Relaxed structures from a DFT study of Al(C2H5)3I adsorbed on Al/Sc-terminated Al3Sc(111)

They can include metastable forms and reference structures, such as a clean host or a free molecule. Learned potentials proposed many of the starting structures, and made any amorphous part.

A slab (Al49C6H15ISc16), relaxed in rev-vdW-DF2 with the first 32 atoms held:
87
Lattice="11.5808 0 0 -5.7904 10.0292 0 0 0 27.5" pbc="T T F"
Sc 0 0 6
Al 2.895 0 6
Sc 5.79 0 6
Al 8.686 0 6
Al -1.448 2.507 6
Al 1.448 2.507 6
Al 4.343 2.507 6
Al 7.238 2.507 6
Sc -2.895 5.015 6
Al 0 5.015 6
Sc 2.895 5.015 6
Al 5.79 5.015 6
Al -4.343 7.522 6
Al -1.448 7.522 6
Al 1.448 7.522 6
Al 4.343 7.522 6
Al 1.448 0.836 8.364
Al 4.343 0.836 8.364
Al 7.238 0.836 8.364
Al 10.133 0.836 8.364
Sc 0 3.343 8.364
Al 2.895 3.343 8.364
Sc 5.79 3.343 8.364
Al 8.686 3.343 8.364
Al -1.448 5.85 8.364
Al 1.448 5.85 8.364
Al 4.343 5.85 8.364
Al 7.238 5.85 8.364
Sc -2.895 8.358 8.364
Al 0 8.358 8.364
Sc 2.895 8.358 8.364
Al 5.79 8.358 8.364
Sc 2.876 1.671 10.692
Al 7.232 4.196 10.732
Sc -0.006 6.682 10.714
Sc 5.79 6.69 10.712
Al 4.325 9.176 10.746
Al -0.013 1.715 10.774
Al 5.77 1.7 10.785
Sc 8.665 1.667 10.752
Al -1.436 4.168 10.784
Al 1.418 4.168 10.79
Al 4.342 4.176 10.765
Al -2.891 6.723 10.775
Al 2.89 6.722 10.798
Al -4.312 9.176 10.762
Al -1.462 9.189 10.791
Al 1.451 9.175 10.77
Sc 0.018 -0.001 13.053
Al 4.321 2.536 13.119
Al 7.22 2.606 13.128
Sc -2.891 5.032 13.139
Al 5.796 4.97 13.126
Al 2.972 9.943 13.132
Sc 5.812 0.024 13.169
Al -1.427 2.514 13.239
Al 1.421 2.507 13.233
Al -0.012 4.985 13.227
Sc 2.897 5.02 13.172
Al -1.455 7.548 13.235
Al 1.471 7.537 13.226
Al 4.355 7.539 13.238
Al -4.317 7.563 13.22
Al -2.896 10.015 13.232
H 8.299 4.09 15.299
H 3.92 5.2 15.278
H 2.217 4.627 15.586
I 6.87 1.158 15.712
H -2.849 5.809 15.702
H 6.256 5.651 15.799
H 3.66 2.653 15.953
C 3.223 4.775 16.042
C 8.259 4.88 16.087
C 6.822 5.098 16.573
C 3.796 3.496 16.658
H 3.103 5.589 16.775
H 8.925 4.499 16.878
Al 5.725 3.544 17.207
H 6.847 5.786 17.444
H 3.2 3.219 17.548
H 8.279 2.093 18.574
C 6.214 2.74 18.95
H 5.781 1.727 19.032
C 7.712 2.707 19.291
H 8.154 3.716 19.268
H 5.676 3.337 19.713
H 7.909 2.293 20.294

A slab (Al49C6H15ISc16), relaxed in rev-vdW-DF2 with the first 32 atoms held:
87
Lattice="11.5808 0 0 -5.7904 10.0292 0 0 0 27.5" pbc="T T F"
Sc 0 0 6
Al 2.895 0 6
Sc 5.79 0 6
Al 8.686 0 6
Al -1.448 2.507 6
Al 1.448 2.507 6
Al 4.343 2.507 6
Al 7.238 2.507 6
Sc -2.895 5.015 6
Al 0 5.015 6
Sc 2.895 5.015 6
Al 5.79 5.015 6
Al -4.343 7.522 6
Al -1.448 7.522 6
Al 1.448 7.522 6
Al 4.343 7.522 6
Al 1.448 0.836 8.364
Al 4.343 0.836 8.364
Al 7.238 0.836 8.364
Al 10.133 0.836 8.364
Sc 0 3.343 8.364
Al 2.895 3.343 8.364
Sc 5.79 3.343 8.364
Al 8.686 3.343 8.364
Al -1.448 5.85 8.364
Al 1.448 5.85 8.364
Al 4.343 5.85 8.364
Al 7.238 5.85 8.364
Sc -2.895 8.358 8.364
Al 0 8.358 8.364
Sc 2.895 8.358 8.364
Al 5.79 8.358 8.364
Al 0.014 1.667 10.748
Sc 2.897 1.671 10.718
Al 5.774 1.689 10.735
Sc 0.003 6.7 10.709
Sc 5.781 6.694 10.702
Sc 8.682 1.697 10.755
Al -1.429 4.192 10.768
Al 1.413 4.165 10.772
Al 4.37 4.164 10.768
Al 7.209 4.184 10.783
Al -2.9 6.705 10.796
Al 2.893 6.735 10.771
Al -4.332 9.183 10.79
Al -1.492 9.169 10.767
Al 1.471 9.189 10.758
Al 4.324 9.193 10.788
Sc -0.021 10.014 13.043
Al -1.332 2.514 13.088
Sc 2.898 5.023 13.053
Sc -0.001 0.004 13.21
Al 1.455 2.55 13.199
Al 7.122 2.459 13.175
Al 0.025 5.012 13.199
Al 5.758 5.007 13.199
Sc 8.69 4.985 13.163
Al -4.324 7.519 13.22
Al 4.312 7.517 13.223
Al -2.889 9.986 13.22
Al 2.846 10.006 13.177
Al 4.351 2.52 13.265
Al -1.462 7.523 13.257
Al 1.471 7.542 13.254
H 0.461 0.88 15.32
H 4.809 9.76 15.283
I 8.621 3.433 15.696
C 11.356 0.241 15.926
H -4.642 8.536 16.112
H 7.504 0.259 16.3
H 0.408 4.085 16.372
H 1.588 2.802 16.677
H 2.766 8.91 16.656
C -5.218 9.237 16.741
C 2.161 9.705 17.125
Al 10.357 1.44 17.202
C 0.912 3.519 17.174
H 5.692 8.628 17.37
H -4.498 9.733 17.412
H 1.55 4.234 17.72
H 1.331 9.206 17.652
C 8.794 0.568 18.05
C -0.102 2.811 18.086
H 8.154 1.328 18.531
H -0.745 3.555 18.588
H 0.435 2.298 18.908
H 3.4 9.988 18.886

A slab (Al49C6H15ISc16), relaxed in rev-vdW-DF2 with the first 32 atoms held:
87
Lattice="11.5808 0 0 -5.7904 10.0292 0 0 0 27.5" pbc="T T F"
Sc 0 0 6
Al 2.895 0 6
Sc 5.79 0 6
Al 8.686 0 6
Al -1.448 2.507 6
Al 1.448 2.507 6
Al 4.343 2.507 6
Al 7.238 2.507 6
Sc -2.895 5.015 6
Al 0 5.015 6
Sc 2.895 5.015 6
Al 5.79 5.015 6
Al -4.343 7.522 6
Al -1.448 7.522 6
Al 1.448 7.522 6
Al 4.343 7.522 6
Al 1.448 0.836 8.364
Al 4.343 0.836 8.364
Al 7.238 0.836 8.364
Al 10.133 0.836 8.364
Sc 0 3.343 8.364
Al 2.895 3.343 8.364
Sc 5.79 3.343 8.364
Al 8.686 3.343 8.364
Al -1.448 5.85 8.364
Al 1.448 5.85 8.364
Al 4.343 5.85 8.364
Al 7.238 5.85 8.364
Sc -2.895 8.358 8.364
Al 0 8.358 8.364
Sc 2.895 8.358 8.364
Al 5.79 8.358 8.364
Sc 2.905 1.677 10.691
Sc 8.706 1.666 10.742
Al -1.45 4.206 10.732
Sc -0.006 6.684 10.718
Sc 5.789 6.683 10.706
Al 0.014 1.698 10.785
Al 5.797 1.694 10.783
Al 1.422 4.17 10.759
Al 4.381 4.164 10.764
Al 7.221 4.168 10.774
Al -2.903 6.727 10.787
Al 2.892 6.732 10.773
Al -4.332 9.192 10.789
Al -1.476 9.184 10.794
Al 1.441 9.183 10.763
Al 4.332 9.172 10.766
Sc 2.897 5.026 13.046
Al -1.432 2.617 13.126
Sc 8.67 5.03 13.14
Al 2.827 9.934 13.114
Sc 5.77 0.001 13.177
Sc 11.549 0.021 13.157
Al 7.223 2.532 13.162
Al 1.491 2.555 13.163
Al 4.351 2.553 13.203
Al -0.003 4.99 13.229
Al 5.763 4.989 13.224
Al -1.483 7.526 13.237
Al 1.456 7.518 13.237
Al 4.325 7.513 13.243
Al -4.342 7.556 13.23
Al -2.923 10.017 13.219
H 5.986 0.99 15.241
H 9.127 4.098 15.345
H -0.277 9.277 15.533
I 10.683 1.276 15.71
H 7.966 5.415 15.795
H 6.719 3.264 15.885
C 5.874 0.189 16.014
C 8.478 4.499 16.159
H 2.075 9.39 16.223
H 5.038 0.542 16.638
C 7.498 3.428 16.654
C 7.171 0.001 16.799
H -2.395 4.824 16.937
Al 8.178 1.659 17.306
H 6.946 3.838 17.525
H 1.17 9.463 17.724
H -0.732 2.988 18.575
C 9.174 1.636 19.018
H 9.777 0.713 19.09
C -1.534 2.864 19.321
H -2.126 3.793 19.31
H 8.404 1.529 19.808
H -1.047 2.805 20.308

A slab (Al49C6H15ISc16), relaxed in rev-vdW-DF2 with the first 32 atoms held:
87
Lattice="11.5808 0 0 -5.7904 10.0292 0 0 0 27.5" pbc="T T F"
Sc 0 0 6
Al 2.895 0 6
Sc 5.79 0 6
Al 8.686 0 6
Al -1.448 2.507 6
Al 1.448 2.507 6
Al 4.343 2.507 6
Al 7.238 2.507 6
Sc -2.895 5.015 6
Al 0 5.015 6
Sc 2.895 5.015 6
Al 5.79 5.015 6
Al -4.343 7.522 6
Al -1.448 7.522 6
Al 1.448 7.522 6
Al 4.343 7.522 6
Al 1.448 0.836 8.364
Al 4.343 0.836 8.364
Al 7.238 0.836 8.364
Al 10.133 0.836 8.364
Sc 0 3.343 8.364
Al 2.895 3.343 8.364
Sc 5.79 3.343 8.364
Al 8.686 3.343 8.364
Al -1.448 5.85 8.364
Al 1.448 5.85 8.364
Al 4.343 5.85 8.364
Al 7.238 5.85 8.364
Sc -2.895 8.358 8.364
Al 0 8.358 8.364
Sc 2.895 8.358 8.364
Al 5.79 8.358 8.364
Sc 2.9 1.679 10.708
Sc 8.676 1.686 10.707
Al -2.883 6.699 10.73
Sc -0.007 6.684 10.723
Al 2.88 6.686 10.747
Al -0.001 1.69 10.796
Al 5.789 1.719 10.77
Al -1.415 4.155 10.76
Al 1.427 4.162 10.786
Al 4.356 4.181 10.782
Al 7.203 4.171 10.765
Sc 5.79 6.711 10.757
Al -4.324 9.2 10.776
Al -1.486 9.175 10.774
Al 1.472 9.184 10.765
Al 4.312 9.202 10.777
Sc -2.878 4.998 13.044
Sc 5.786 0.009 13.052
Al 4.228 7.513 13.102
Al 8.651 0.003 13.206
Al -1.433 2.509 13.245
Al 1.427 2.495 13.232
Al 4.376 2.514 13.216
Al -0.027 4.96 13.205
Sc 2.889 5.015 13.189
Al 5.827 4.995 13.191
Al -4.224 7.484 13.165
Al 1.453 7.578 13.184
Al -2.877 10.017 13.203
Sc 5.785 9.998 13.163
Al 7.217 2.52 13.265
Al -1.451 7.524 13.275
H 2.189 5.626 15.244
H 3.859 4.843 15.29
I 5.85 8.433 15.672
C 2.999 5.216 15.898
H 2.088 3.216 16.164
H 0.583 7.158 16.346
H 2.439 8.917 16.267
C 2.436 4.077 16.762
Al 3.621 6.769 17.027
C 2.316 8.258 17.148
H 6.648 5.676 17.198
C 0.855 7.776 17.221
H 0.136 8.613 17.249
H 1.575 4.421 17.359
H 3.195 3.701 17.466
H 5.551 4.322 17.501
C 5.989 5.225 17.958
H 2.551 8.895 18.02
H 0.666 7.161 18.116
C 4.907 6.213 18.427
H 6.635 4.885 18.784
H 5.374 7.096 18.896
H 4.306 5.746 19.232

A slab (Al49C6H15ISc16), relaxed in rev-vdW-DF2 with the first 32 atoms held:
87
Lattice="11.5808 0 0 -5.7904 10.0292 0 0 0 27.5" pbc="T T F"
Sc 0 0 6
Al 2.895 0 6
Sc 5.79 0 6
Al 8.686 0 6
Al -1.448 2.507 6
Al 1.448 2.507 6
Al 4.343 2.507 6
Al 7.238 2.507 6
Sc -2.895 5.015 6
Al 0 5.015 6
Sc 2.895 5.015 6
Al 5.79 5.015 6
Al -4.343 7.522 6
Al -1.448 7.522 6
Al 1.448 7.522 6
Al 4.343 7.522 6
Al 1.448 0.836 8.364
Al 4.343 0.836 8.364
Al 7.238 0.836 8.364
Al 10.133 0.836 8.364
Sc 0 3.343 8.364
Al 2.895 3.343 8.364
Sc 5.79 3.343 8.364
Al 8.686 3.343 8.364
Al -1.448 5.85 8.364
Al 1.448 5.85 8.364
Al 4.343 5.85 8.364
Al 7.238 5.85 8.364
Sc -2.895 8.358 8.364
Al 0 8.358 8.364
Sc 2.895 8.358 8.364
Al 5.79 8.358 8.364
Sc 2.894 1.679 10.722
Sc 8.685 1.661 10.696
Al 4.325 4.165 10.73
Sc 0.005 6.689 10.704
Sc 5.804 6.671 10.741
Al -4.345 9.215 10.748
Al -0.006 1.698 10.802
Al 5.788 1.707 10.77
Al -1.441 4.172 10.793
Al 1.402 4.162 10.783
Al 7.225 4.153 10.781
Al -2.88 6.702 10.765
Al 2.896 6.712 10.768
Al -1.486 9.174 10.777
Al 1.478 9.171 10.762
Al 4.328 9.177 10.788
Al 5.696 4.942 13.141
Sc 2.873 5.011 13.092
Al -4.293 7.62 13.069
Sc -0.001 10.026 13.051
Sc 11.573 0 13.204
Al -1.451 2.541 13.231
Al 7.228 2.471 13.201
Sc 8.653 5.036 13.156
Al -1.437 7.545 13.233
Al 1.461 7.546 13.237
Al 4.312 7.505 13.163
Al -2.878 10.019 13.221
Al 2.856 9.993 13.187
Al 1.424 2.528 13.262
Al 4.357 2.525 13.252
Al -0.021 5.003 13.251
H 4.845 9.675 15.252
H -4.91 9.522 15.361
H 3.78 5.332 15.451
I 7.12 5.641 15.67
C 5.722 9.595 15.943
H 3.017 7.713 16.026
H 0.123 1.738 16.309
H 2.258 5.349 16.406
C 3.331 5.608 16.433
C 3.578 7.088 16.747
C -0.031 0.796 16.863
Al 5.417 7.85 16.918
H 3.813 4.935 17.159
H 10.607 0.902 17.423
H 0.78 0.713 17.602
H 3.122 7.313 17.734
H -3.094 7.362 17.962
H -3.512 9.061 18.203
C 6.415 7.671 18.619
C -3.675 8.046 18.6
H 6.286 6.652 19.025
H 5.88 8.329 19.333
H -3.221 8.016 19.604
